Relaxed point defects in Ba3HgNb2O9 (P-3m1)

Each is one defect in a periodic cell, named by the atoms that it adds and removes. Nearby atoms may have rearranged, and its site needn't be the most stable one. Unless it was free, the lattice is the bulk crystal's, which may come from another functional.

Hg in place of one O atom (Ba12Hg5Nb8O35, charge +3, atomic moments summing to 0.8 μB), loosely relaxed in r2SCAN:
60
Lattice="-5.9167 0 7.3702 -5.9167 0 -7.3702 0 -10.2479 0" pbc="T T T"
Nb -5.782 -6.861 -6.324
O -4.339 -0.766 -5.156
O -4.547 -6.132 -5.052
O -7.463 -0.964 -5.106
Ba -5.846 -3.268 -4.918
O -6.406 -8.035 -4.841
Hg -7.819 -6.001 -4.416
Hg -5.886 -10.102 -3.826
Ba -3.028 -1.683 -2.57
O -2.818 -7.021 -2.362
O -8.744 -6.905 -2.399
O -7.292 -4.248 -2.383
O -5.841 -1.803 -2.352
Ba -8.723 -1.425 -2.443
O -7.369 -9.359 -2.251
O -4.286 -9.379 -2.328
Ba -5.662 -6.878 -2.346
O -4.497 -4.254 -2.3
Nb -2.898 -8.563 -1.254
Nb -8.747 -8.446 -1.32
Nb -5.937 -3.411 -1.333
Ba -3.001 -5.109 -0.153
O -4.409 -7.734 -0.058
O -7.397 -2.564 -0.072
O -1.45 -2.559 -0.055
O -8.858 -0.008 -0.076
Ba -5.906 -10.24 -0.05
O -10.365 -7.735 0.005
O -7.436 -7.666 0.029
O -1.468 -7.729 0.034
O -5.894 -5.154 -0.005
Ba -8.74 -5.093 0.041
O -10.36 -2.58 0.004
O -4.413 -2.606 0.001
O -3.018 -0.076 0.053
O -0.252 -5.126 0.291
Nb -8.906 -1.635 1.132
Nb -5.813 -6.798 1.221
Nb -2.982 -1.73 1.152
O -5.909 -8.484 2.224
O -2.761 -3.53 2.18
O -7.465 -0.895 2.225
O -4.346 -6.158 2.277
Ba -6.159 -3.289 2.255
O -8.894 -3.235 2.278
Ba -3.115 -8.803 2.371
Ba -8.703 -8.541 2.422
O -7.168 -6.025 2.352
O -4.291 -1.142 2.406
Hg -8.861 -5.102 3.614
Hg -5.906 -0.043 3.676
Hg -3.67 -4.207 3.887
Ba -5.901 -6.919 4.757
O -4.281 -9.304 5.039
O -5.668 -1.983 4.981
O -7.265 -4.244 5.058
O -7.436 -9.537 5.185
O -4.618 -4.762 5.563
Nb -5.982 -3.394 6.173
Ba -5.876 -0.032 7.276

Hg in place of one O atom (Ba12Hg5Nb8O35, charge -1, atomic moments summing to 0.8 μB), loosely relaxed in r2SCAN:
60
Lattice="-5.9167 0 7.3702 -5.9167 0 -7.3702 0 -10.2479 0" pbc="T T T"
Nb -5.901 -6.925 -6.187
O -5.43 -8.676 -5.483
O -7.515 -0.833 -5.156
O -4.464 -6.072 -5.134
O -7.161 -6.418 -4.831
Ba -6.132 -3.616 -4.841
O -4.511 -1.501 -4.685
Hg -5.952 -10.21 -3.762
Hg -3.003 -5.078 -3.643
Ba -8.855 -1.686 -2.841
O -4.293 -9.251 -2.499
O -7.538 -9.106 -2.518
Ba -5.767 -6.819 -2.496
O -4.707 -4.099 -2.422
O -7.476 -3.868 -2.391
Ba -3.146 -1.805 -2.353
O -2.982 -6.799 -2.212
O -8.238 -6.374 -2.049
O -6.016 -1.589 -1.982
Nb -8.939 -8.078 -1.62
Nb -3.002 -8.552 -1.265
Nb -6.098 -3.373 -1.21
O -10.39 -7.371 -0.358
Hg -9.097 -0.048 -0.221
O -3.023 -0.032 -0.168
O -4.472 -7.728 -0.068
O -5.93 -5.138 -0.138
Ba -3.013 -5.15 -0.07
Ba -0.312 -0.009 -0.101
O -7.371 -7.687 0.027
O -4.383 -2.648 -0.003
O -1.444 -2.506 0.031
Ba -5.896 -10.243 0.114
O -1.552 -7.735 0.101
Ba -8.787 -5.186 0.131
O -0.275 -5.186 0.164
O -7.355 -2.742 0.259
O -10.343 -3.15 0.544
Nb -2.978 -1.79 1.145
Nb -5.955 -6.915 1.159
Nb -9.021 -2.076 1.544
O -8.014 -0.456 1.827
O -4.42 -6.002 2.095
O -4.278 -0.825 2.131
O -5.892 -8.43 2.235
Ba -3.061 -8.623 2.279
O -7.214 -5.977 2.328
O -2.932 -3.333 2.318
Ba -5.751 -3.604 2.384
Ba -8.759 -8.376 2.607
O -8.23 -3.215 2.805
Hg -3.048 -5.265 3.622
Hg -6.257 -0.584 3.717
O -4.324 -8.593 4.543
Ba -6.129 -6.755 4.847
O -7.41 -9.06 5.11
O -4.57 -4.494 5.232
O -7.297 -4.046 5.194
O -5.203 -1.852 5.746
Nb -5.819 -3.523 6.292

Nb in place of one O atom (Ba12Hg4Nb9O35, charge +3, atomic moments summing to 1.8 μB), loosely relaxed in r2SCAN:
60
Lattice="-5.9167 0 7.3702 -5.9167 0 -7.3702 0 -10.2479 0" pbc="T T T"
Nb -5.958 -6.857 -6.062
O -7.541 -0.909 -5.151
O -7.353 -5.977 -5.073
O -5.978 -8.406 -5.013
O -4.597 -5.968 -5.016
Ba -5.908 -3.601 -4.973
Hg -5.121 -0.436 -4.21
Hg -8.877 -5.242 -3.575
Ba -8.21 -2.159 -3.044
O -8.757 -7.322 -2.557
Ba -5.902 -6.885 -2.533
O -2.9 -6.913 -2.274
Ba -2.89 -1.735 -2.345
O -4.605 -9.177 -2.174
O -7.214 -4.425 -2.154
O -4.368 -4.418 -2.158
O -5.802 -1.968 -2.243
O -8.079 -10.012 -1.792
Nb -3.097 -8.53 -1.243
Nb -5.717 -3.579 -1.233
Nb -9.763 -0.854 -1.089
Nb -8.921 -8.373 -1.03
O -1.587 -2.467 -0.177
O -7.998 -2.173 -0.17
O -7.362 -7.645 -0.124
Ba -5.96 -0.052 -0.059
O -3.116 -10.2 0.015
O -1.46 -7.627 0.005
O -10.319 -7.354 -0.042
O -0.078 -4.968 0.025
O -4.413 -7.52 0.081
Ba -2.899 -5.19 0.077
Ba -8.819 -5.001 0.13
O -4.58 -2.551 0.068
Ba -0.417 -10.071 0.181
O -5.942 -4.985 0.242
O -10.671 -2.275 0.279
O -9.321 -9.966 0.6
Nb -3.018 -1.73 1.168
Nb -5.866 -6.809 1.294
Nb -8.912 -1.626 1.443
O -2.947 -3.412 2.132
O -6.013 -8.502 2.193
O -7.424 -6.099 2.235
O -4.379 -0.973 2.303
O -9.137 -3.244 2.387
Ba -2.983 -8.667 2.481
O -7.53 -0.975 2.505
Ba -8.798 -8.349 2.627
O -4.652 -6.08 2.552
Ba -5.746 -3.397 2.583
Hg -5.874 -10.162 3.726
Hg -8.746 -5.101 3.7
O -7.139 -3.91 4.896
Ba -5.964 -6.851 5.013
O -7.69 -9.437 5.065
O -5.337 -1.695 5.168
O -4.391 -4.249 5.27
O -4.699 -9.347 5.523
Nb -5.868 -3.41 6.22

Nb in place of one O atom (Ba12Hg4Nb9O35, charge +5), loosely relaxed in r2SCAN:
60
Lattice="-5.9167 0 7.3702 -5.9167 0 -7.3702 0 -10.2479 0" pbc="T T T"
Nb -5.936 -6.795 -6.116
O -5.869 -8.422 -5.137
O -7.326 -6.02 -5.086
O -4.562 -5.956 -5.113
O -7.399 -0.92 -5.11
Ba -5.946 -3.541 -4.974
Hg -5.935 -0.021 -3.697
Hg -8.877 -5.306 -3.605
Ba -8.493 -2.204 -3.128
O -8.593 -7.413 -2.647
Ba -5.841 -6.796 -2.519
O -4.532 -9.277 -2.351
O -5.876 -1.952 -2.414
Ba -2.982 -1.668 -2.367
O -2.955 -6.907 -2.342
O -7.288 -4.385 -2.205
O -4.482 -4.372 -2.142
O -7.991 -10.104 -1.493
Nb -3.042 -8.495 -1.265
Nb -5.845 -3.507 -1.251
Nb -8.927 -8.33 -1.102
Nb -9.531 -0.989 -0.847
O -10.334 -7.33 -0.178
O -1.533 -2.394 -0.197
O -7.831 -2.274 -0.164
O -4.534 -7.591 -0.063
O -3.102 -10.182 -0.009
O -7.444 -7.698 -0.003
O -1.573 -7.667 -0.036
Ba -2.959 -5.177 0.03
O -0.158 -5.034 -0.032
O -4.542 -2.47 0.004
Ba -5.878 -10.224 0.089
Ba -0.398 -10.074 0.1
Ba -8.847 -4.997 0.14
O -6.009 -4.95 0.181
O -10.538 -2.513 0.306
O -9.645 -10.205 0.883
Nb -3.002 -1.736 1.084
Nb -5.893 -6.807 1.277
Nb -8.765 -1.712 1.5
O -2.902 -3.401 2.051
Ba -3.02 -8.587 2.33
O -5.885 -8.426 2.312
O -7.343 -6.046 2.317
O -4.52 -6.02 2.324
O -4.246 -0.959 2.344
Ba -5.729 -3.463 2.541
O -7.411 -0.88 2.487
Ba -8.806 -8.381 2.608
O -9.252 -3.128 2.649
Hg -8.784 -5.051 3.727
Hg -5.768 -10.239 3.827
Ba -6.012 -6.832 4.922
O -7.153 -3.794 4.86
O -7.623 -9.388 5.049
O -4.463 -4.384 5.191
O -5.116 -1.739 5.315
O -4.512 -9.49 5.621
Nb -5.851 -3.438 6.193

Nb in place of one O atom (Ba12Hg4Nb9O35, charge +7), loosely relaxed in r2SCAN:
60
Lattice="-5.9167 0 7.3702 -5.9167 0 -7.3702 0 -10.2479 0" pbc="T T T"
Nb -5.885 -6.731 -6.344
O -4.286 -0.637 -5.173
Ba -5.752 -3.1 -4.978
O -7.514 -0.937 -5.043
O -6.911 -7.55 -4.723
O -5.456 -5.697 -4.618
Hg -5.841 -10.122 -3.799
Nb -7.433 -5.834 -3.849
Hg -3.079 -5.194 -3.821
O -8.551 -6.833 -2.598
Ba -2.973 -1.715 -2.633
O -7.054 -4.512 -2.509
O -7.415 -9.364 -2.38
O -5.908 -1.894 -2.397
Ba -8.702 -1.535 -2.411
O -2.802 -7.088 -2.281
O -4.384 -4.249 -2.305
O -4.314 -9.42 -2.177
Ba -5.506 -7.054 -2.07
Nb -8.683 -8.536 -1.283
Nb -5.755 -3.39 -1.255
Nb -2.857 -8.633 -1.192
Ba -2.938 -5.167 -0.237
O -7.427 -2.61 -0.162
Ba -11.68 -10.177 -0.103
O -8.825 -10.144 -0.143
O -7.375 -7.632 -0.089
Ba -8.74 -5.087 -0.125
O -4.403 -2.602 -0.056
O -5.889 -5.158 0.007
O -1.487 -2.601 0.036
O -10.384 -2.41 -0.035
Ba -5.916 -0.034 -0.035
O -4.365 -7.682 0.128
O -1.345 -7.714 0.051
O -0.055 -5.114 0.068
O -3.166 -0.014 0.253
O -10.256 -7.581 0.394
Nb -8.904 -1.651 1.104
Nb -2.848 -1.672 1.081
Nb -5.879 -6.792 1.265
O -7.418 -0.902 2.129
O -2.117 -4.678 2.162
O -8.98 -3.193 2.23
O -5.974 -8.498 2.307
O -7.452 -6.075 2.266
Ba -6.347 -3.392 2.256
O -4.632 -6.028 2.443
Ba -3.22 -8.717 2.511
Ba -8.675 -8.592 2.471
O -4.023 -2.056 2.566
Hg -3.729 -4.147 3.485
Hg -5.894 -0.031 3.657
Ba -5.92 -6.757 4.796
O -7.265 -4.132 5.015
O -5.776 -1.776 4.996
O -4.366 -9.005 5.114
O -7.485 -9.649 5.29
O -4.51 -4.419 5.36
Nb -5.945 -3.304 6.076

Nb in place of one O atom (Ba12Hg4Nb9O35, charge +4, atomic moments summing to 0.9 μB), loosely relaxed in r2SCAN:
60
Lattice="-5.9167 0 7.3702 -5.9167 0 -7.3702 0 -10.2479 0" pbc="T T T"
Nb -5.965 -6.855 -6.057
O -4.559 -5.954 -5.067
O -7.594 -0.861 -5.117
O -5.903 -8.411 -5.022
O -7.324 -6.002 -5.027
Ba -5.886 -3.634 -4.966
Hg -5.141 -0.462 -4.223
Hg -8.887 -5.235 -3.552
Ba -8.185 -2.159 -3.039
O -8.692 -7.318 -2.562
Ba -5.87 -6.882 -2.538
O -2.898 -6.922 -2.273
Ba -2.924 -1.719 -2.328
O -4.56 -9.214 -2.242
O -7.199 -4.408 -2.186
O -4.352 -4.406 -2.188
O -5.8 -1.954 -2.21
O -8.187 -10.033 -1.78
Nb -3.095 -8.55 -1.259
Nb -5.695 -3.595 -1.237
Nb -9.823 -0.842 -1.12
Nb -8.924 -8.316 -1.026
O -1.582 -2.431 -0.171
O -8.07 -2.095 -0.178
O -7.369 -7.725 -0.062
O -10.305 -7.306 -0.086
Ba -5.959 -0.064 -0.083
O -3.138 -10.204 0.003
O -4.443 -7.563 0.029
O -1.457 -7.619 0.022
O -0.12 -4.953 0.049
Ba -2.917 -5.21 0.103
Ba -8.806 -4.979 0.142
O -4.569 -2.591 0.083
Ba -0.47 -10.053 0.225
O -5.971 -5.012 0.203
O -10.672 -2.227 0.234
O -9.435 -10.01 0.57
Nb -3.027 -1.731 1.181
Nb -5.839 -6.813 1.297
Nb -8.924 -1.624 1.475
O -2.9 -3.397 2.149
O -5.919 -8.449 2.287
O -7.367 -6.089 2.264
O -4.437 -0.987 2.289
O -4.562 -6.018 2.439
O -9.086 -3.244 2.388
Ba -2.997 -8.655 2.47
O -7.608 -0.863 2.517
Ba -8.8 -8.357 2.619
Ba -5.722 -3.442 2.592
Hg -5.878 -10.197 3.723
Hg -8.743 -5.127 3.697
O -7.16 -3.885 4.897
Ba -5.999 -6.879 4.996
O -7.624 -9.433 5.083
O -5.245 -1.75 5.124
O -4.424 -4.311 5.307
O -4.703 -9.346 5.588
Nb -5.898 -3.442 6.23

Nb in place of one O atom (Ba12Hg4Nb9O35, charge +2, atomic moments summing to 0.9 μB), loosely relaxed in r2SCAN:
60
Lattice="-5.9167 0 7.3702 -5.9167 0 -7.3702 0 -10.2479 0" pbc="T T T"
Nb -5.964 -6.854 -6.074
O -7.537 -0.894 -5.184
O -7.374 -5.99 -5.08
O -6.011 -8.413 -5.031
O -4.611 -5.992 -5.002
Ba -5.894 -3.612 -4.941
Hg -5.147 -0.411 -4.215
Hg -8.888 -5.251 -3.579
Ba -8.278 -2.115 -3.095
O -8.749 -7.342 -2.553
Ba -5.927 -6.884 -2.523
Ba -2.913 -1.742 -2.395
O -2.891 -6.894 -2.277
O -5.848 -1.952 -2.262
O -4.611 -9.148 -2.164
O -7.26 -4.399 -2.189
O -4.437 -4.409 -2.158
O -8.004 -10.006 -1.767
Nb -3.087 -8.518 -1.241
Nb -5.786 -3.548 -1.231
Nb -8.94 -8.41 -1.025
Nb -9.622 -0.929 -0.983
O -1.596 -2.431 -0.22
O -7.925 -2.233 -0.157
O -7.37 -7.644 -0.085
O -10.352 -7.342 -0.06
O -3.119 -10.183 0.003
O -1.485 -7.647 -0.003
O -0.136 -4.983 0.042
O -4.583 -2.542 0.042
Ba -5.953 -0.043 -0.026
Ba -0.38 -10.083 0.132
O -4.423 -7.503 0.077
Ba -2.919 -5.178 0.064
Ba -8.826 -5.004 0.161
O -5.993 -4.97 0.229
O -10.698 -2.364 0.33
O -9.311 -9.9 0.635
Nb -3.004 -1.73 1.125
Nb -5.88 -6.807 1.294
Nb -8.942 -1.595 1.427
O -2.924 -3.404 2.098
O -5.94 -8.461 2.263
O -7.42 -6.105 2.268
O -4.361 -0.98 2.285
O -9.119 -3.257 2.406
Ba -2.978 -8.665 2.469
O -4.654 -5.996 2.505
Ba -5.786 -3.373 2.548
O -7.49 -0.929 2.47
Ba -8.77 -8.356 2.65
Hg -8.759 -5.075 3.723
Hg -5.846 -10.227 3.768
O -7.131 -3.873 4.889
Ba -5.948 -6.842 4.993
O -7.699 -9.435 5.053
O -5.203 -1.76 5.188
O -4.424 -4.374 5.308
O -4.65 -9.396 5.523
Nb -5.837 -3.412 6.228

Nb in place of one O atom (Ba12Hg4Nb9O35, charge +6, atomic moments summing to 0.9 μB), loosely relaxed in r2SCAN:
60
Lattice="-5.9167 0 7.3702 -5.9167 0 -7.3702 0 -10.2479 0" pbc="T T T"
Nb -5.935 -6.784 -6.114
O -5.831 -8.398 -5.137
O -7.312 -6.001 -5.088
O -4.55 -5.921 -5.143
O -7.403 -0.918 -5.058
Ba -5.96 -3.524 -5.006
Hg -5.979 -0.003 -3.658
Hg -8.872 -5.317 -3.599
Ba -8.438 -2.265 -3.078
O -8.59 -7.426 -2.675
Ba -5.821 -6.794 -2.533
O -4.527 -9.306 -2.36
O -5.858 -1.963 -2.382
O -2.96 -6.923 -2.35
Ba -2.981 -1.657 -2.349
O -7.25 -4.416 -2.194
O -4.433 -4.376 -2.149
O -8.085 -10.124 -1.484
Nb -3.044 -8.497 -1.268
Nb -5.799 -3.532 -1.254
Nb -8.912 -8.287 -1.106
Nb -9.697 -0.906 -0.92
O -10.309 -7.303 -0.192
O -1.509 -2.39 -0.175
O -4.527 -7.606 -0.064
O -7.807 -2.283 -0.107
O -3.105 -10.188 0.001
O -7.432 -7.699 -0.034
O -1.566 -7.658 -0.036
Ba -2.952 -5.182 0.034
O -0.147 -5.011 -0.049
O -4.528 -2.481 0.02
Ba -5.883 -10.234 0.064
Ba -8.839 -4.996 0.116
Ba -0.445 -10.06 0.174
O -5.978 -4.973 0.181
O -10.488 -2.464 0.233
O -9.633 -0.063 0.95
Nb -3.016 -1.738 1.11
Nb -5.884 -6.8 1.272
Nb -8.714 -1.743 1.491
O -2.901 -3.405 2.061
Ba -3.038 -8.58 2.31
O -5.912 -8.44 2.29
O -7.345 -6.044 2.3
O -4.514 -6.05 2.336
O -4.255 -0.957 2.361
O -7.412 -0.947 2.525
Ba -8.816 -8.376 2.608
Ba -5.698 -3.477 2.553
O -9.278 -3.081 2.651
Hg -8.783 -5.057 3.697
Hg -5.787 -10.193 3.796
O -7.167 -3.809 4.849
Ba -6.029 -6.832 4.92
O -7.608 -9.391 5.057
O -4.456 -4.346 5.173
O -5.149 -1.721 5.241
O -4.582 -9.451 5.692
Nb -5.881 -3.447 6.173

Nb in place of one Ba atom (Ba11Hg4Nb9O36, charge +3), loosely relaxed in r2SCAN:
60
Lattice="-5.9167 0 7.3702 -5.9167 0 -7.3702 0 -10.2479 0" pbc="T T T"
Nb -5.927 -6.775 -6.134
O -5.84 -8.473 -5.289
O -7.331 -5.948 -5.175
O -4.515 -5.981 -5.14
Ba -5.965 -3.411 -4.996
O -7.513 -0.85 -5.014
O -4.432 -0.889 -5.009
Hg -8.801 -5.119 -3.636
Hg -3.126 -5.062 -3.577
Hg -6.013 -10.031 -3.541
O -7.445 -7.348 -2.597
O -5.949 -2.28 -2.61
Ba -8.917 -1.77 -2.503
Ba -2.92 -1.608 -2.488
O -2.781 -7.023 -2.442
O -4.228 -9.498 -2.341
O -4.944 -4.975 -2.153
O -7.547 -9.876 -1.958
O -7.439 -4.733 -1.866
Nb -6.216 -6.364 -1.549
Nb -2.92 -8.518 -1.299
Nb -8.779 -8.546 -1.179
Nb -5.977 -3.338 -1.094
O -4.84 -7.403 -0.462
O -10.291 -7.487 -0.203
O -4.42 -2.614 -0.212
O -7.467 -7.312 -0.071
O -7.379 -2.455 -0.121
Ba -0.034 -10.202 0.01
O -1.607 -7.62 -0.002
Ba -2.948 -5.097 0.016
O -10.338 -2.496 -0.033
O -1.439 -2.417 -0.039
Ba -5.851 -10.224 0.054
O -3.054 -10.151 0.087
O -9.085 -10.027 0.06
O -6.017 -5.078 0.198
Ba -9.015 -4.983 0.209
Nb -8.985 -1.608 1.305
Nb -2.908 -1.636 1.258
Nb -5.922 -6.777 1.439
O -5.903 -8.541 2.099
O -2.907 -3.33 2.196
O -7.518 -0.806 2.21
O -4.361 -6.178 2.299
O -8.842 -3.242 2.306
O -4.431 -1.046 2.266
Ba -9 -8.462 2.532
Ba -2.784 -8.476 2.464
O -7.225 -6.04 2.541
Ba -5.964 -3.326 2.583
Hg -5.838 -10.145 3.694
O -4.115 -8.752 4.788
Ba -5.969 -6.744 5.008
O -4.589 -4.272 5
O -5.799 -1.758 5.01
O -7.42 -4.043 5.065
O -7.411 -9.425 5.185
Nb -5.945 -3.362 6.125
O -5.96 -5.039 7.31

Nb in place of one Ba atom (Ba11Hg4Nb9O36, charge +2, atomic moments summing to 0.9 μB), loosely relaxed in r2SCAN:
60
Lattice="-5.9167 0 7.3702 -5.9167 0 -7.3702 0 -10.2479 0" pbc="T T T"
Nb -5.902 -6.788 -6.155
O -5.82 -8.479 -5.299
O -7.299 -5.961 -5.195
O -4.484 -5.981 -5.173
Ba -5.971 -3.421 -4.962
O -4.437 -0.908 -5.022
O -7.526 -0.839 -4.996
Hg -8.807 -5.157 -3.64
Hg -3.148 -5.05 -3.576
Hg -6.023 -9.991 -3.548
O -5.859 -2.173 -2.595
O -7.636 -7.324 -2.544
Ba -8.909 -1.809 -2.51
Ba -2.917 -1.578 -2.474
O -2.771 -7.007 -2.448
O -4.254 -9.485 -2.326
O -4.922 -4.91 -2.113
O -7.549 -9.903 -1.951
O -7.413 -4.579 -2.02
Nb -6.265 -6.357 -1.566
Nb -2.981 -8.469 -1.28
Nb -8.783 -8.565 -1.198
Nb -5.948 -3.318 -1.139
O -4.709 -7.44 -0.36
O -10.276 -7.472 -0.222
O -4.405 -2.614 -0.191
O -7.368 -2.461 -0.127
Ba -0.054 -10.196 -0.014
O -1.576 -7.625 -0.016
O -7.399 -7.457 -0.019
Ba -2.95 -5.091 0.015
O -10.339 -2.516 -0.044
O -1.443 -2.417 -0.018
Ba -5.86 -10.212 0.078
O -9.093 -10.053 0.068
O -3.053 -10.149 0.102
O -6.042 -5.09 0.185
Ba -8.962 -4.999 0.156
Nb -8.989 -1.614 1.292
Nb -2.907 -1.634 1.263
Nb -5.897 -6.795 1.413
O -5.856 -8.528 2.171
O -2.911 -3.327 2.21
O -7.531 -0.811 2.214
O -4.365 -6.143 2.323
O -8.842 -3.264 2.281
O -4.443 -1.055 2.263
Ba -8.968 -8.47 2.533
Ba -2.816 -8.477 2.452
O -7.226 -6.046 2.502
Ba -5.965 -3.337 2.571
Hg -5.861 -10.167 3.72
O -4.153 -8.828 4.806
Ba -5.983 -6.764 4.991
O -4.62 -4.267 4.99
O -5.812 -1.751 5.032
O -7.445 -4.042 5.083
O -7.457 -9.415 5.178
Nb -5.948 -3.377 6.127
O -5.955 -5.031 7.307

Nb in place of one Hg atom (Ba12Hg3Nb9O36, charge +3), loosely relaxed in r2SCAN:
60
Lattice="-5.9167 0 7.3702 -5.9167 0 -7.3702 0 -10.2479 0" pbc="T T T"
O -5.917 -5.201 -7.264
Nb -5.918 -6.824 -6.193
O -7.296 -6.225 -5.007
O -4.536 -6.225 -5.009
Ba -5.918 -3.442 -4.939
O -5.916 -8.652 -4.842
O -7.333 -0.838 -4.833
O -4.5 -0.838 -4.832
Nb -5.918 -0.04 -3.757
Ba -8.918 -1.716 -2.564
Ba -2.917 -1.716 -2.564
Ba -5.918 -6.85 -2.541
O -7.378 -9.401 -2.408
O -4.454 -9.401 -2.407
O -7.318 -4.051 -2.391
O -4.515 -4.05 -2.389
O -5.917 -1.596 -2.385
O -8.888 -6.951 -2.278
O -2.945 -6.951 -2.276
Nb -8.858 -8.57 -1.262
Nb -2.978 -8.571 -1.262
Nb -5.917 -3.427 -1.306
O -7.365 -7.703 -0.062
O -4.467 -7.702 -0.06
O -5.918 -5.01 -0.134
O -8.905 -10.235 0.034
Ba -5.917 -10.225 -0.013
O -2.928 -10.234 0.034
O -10.359 -7.776 0.013
O -1.472 -7.775 0.014
Ba -8.872 -5.16 -0.035
Ba -2.963 -5.159 -0.036
O -7.412 -2.487 0.003
O -4.422 -2.487 0.004
O -10.404 -2.513 0.073
O -1.43 -2.513 0.072
Nb -8.824 -1.74 1.138
Nb -3.011 -1.74 1.138
Nb -5.917 -6.842 1.181
O -7.304 -5.911 2.148
O -4.529 -5.909 2.147
O -5.916 -8.336 2.335
O -8.933 -3.257 2.31
O -2.899 -3.257 2.31
O -7.596 -0.857 2.331
O -4.237 -0.857 2.332
Ba -8.856 -8.542 2.424
Ba -2.979 -8.542 2.424
Ba -5.918 -3.453 2.433
Hg -5.917 -10.247 3.632
Hg -8.855 -5.145 3.646
Hg -2.981 -5.144 3.646
Ba -5.918 -6.852 4.893
O -7.532 -9.387 5.047
O -4.299 -9.39 5.045
O -5.917 -1.863 5.028
O -7.317 -4.284 5.182
O -4.516 -4.284 5.184
Nb -5.918 -3.388 6.129
Ba -5.918 -10.241 7.292
